Relaxed surfaces of As2CoTiO6 (C2/c)

Miller indices refer to the conventional cell with roughly a = 9.6 Å, b = 6.0 Å, c = 9.2 Å, beta = 101.5°. A slab's termination, or an adsorbate's site, needn't be the most stable one. Unless it was free, the lattice is the bulk crystal's, which may come from another functional.

A (110) slab (16 As, 8 Co, 48 O and 8 Ti atoms), relaxed in r2SCAN+U with the first 56 atoms held:
80
Lattice="9.2982 0 0 1.9551 11.0798 0 0 0 28.2144" pbc="T T F"
O 8.553 0.131 9.166
O 9.53 5.671 9.166
O 8.743 2.616 9.437
O 9.721 8.156 9.437
Co 7.951 4.462 9.483
O 5.071 8.101 9.523
Co 8.929 10.002 9.483
Ti 0.489 1.144 10.334
Ti 1.466 6.684 10.334
O 7.159 5.266 11.145
O 8.137 10.806 11.145
Co 3.302 3.365 11.185
O 2.51 5.211 11.231
Co 4.28 8.905 11.185
O 3.488 10.751 11.231
O 1.723 2.156 11.502
O 2.701 7.696 11.502
As 6.786 1.423 11.563
As 7.763 6.963 11.563
O 8.497 1.092 11.781
O 9.475 6.632 11.781
O 3.848 0.814 12.212
O 4.826 6.354 12.212
O 4.881 3.576 12.417
O 5.859 9.116 12.417
As 2.137 0.752 12.603
As 3.114 6.292 12.603
Ti 6.115 5.057 12.857
Ti 7.093 10.597 12.857
As 9.117 3.822 13.11
As 10.094 9.362 13.11
O 6.372 0.999 13.297
O 7.35 6.539 13.297
O 7.405 3.76 13.501
O 8.383 9.3 13.501
O 2.756 3.482 13.933
O 3.733 9.022 13.933
O 9.53 2.419 14.212
As 4.468 3.152 14.15
O 10.508 7.958 14.212
As 5.445 8.692 14.15
Co 7.951 1.21 14.528
O 9.721 4.903 14.483
Co 8.929 6.75 14.528
O 10.698 10.443 14.483
O 5.071 4.848 14.568
O 6.049 10.388 14.568
Ti 1.466 3.431 15.38
Ti 2.444 8.971 15.38
Co 3.302 0.112 16.231
Co 4.28 5.652 16.231
O 8.137 7.554 16.191
O 2.51 1.958 16.277
O 3.488 7.498 16.277
O 2.701 4.443 16.547
O 3.678 9.983 16.547
O 6.607 9.288 6.403
O 4.911 7.051 7.323
O 8.865 10.671 7.252
As 7.111 10.846 7.252
Ti 6.243 8.271 7.856
As 7.719 1.323 7.958
As 9.32 7.085 8.01
O 7.574 7 8.187
O 6.296 1.7 8.783
O 6.944 9.877 8.795
As 4.407 6.499 8.919
O 2.68 6.8 8.898
O 10.528 8.854 16.816
As 8.801 9.156 16.794
O 4.956 2.88 16.922
O 6.255 5.779 16.922
O 5.635 8.657 17.526
As 3.89 8.57 17.704
As 3.536 3.251 17.756
Ti 6.964 7.384 17.858
O 8.296 8.605 18.39
As 6.099 4.808 18.466
O 4.345 4.977 18.475
O 6.602 6.368 19.312
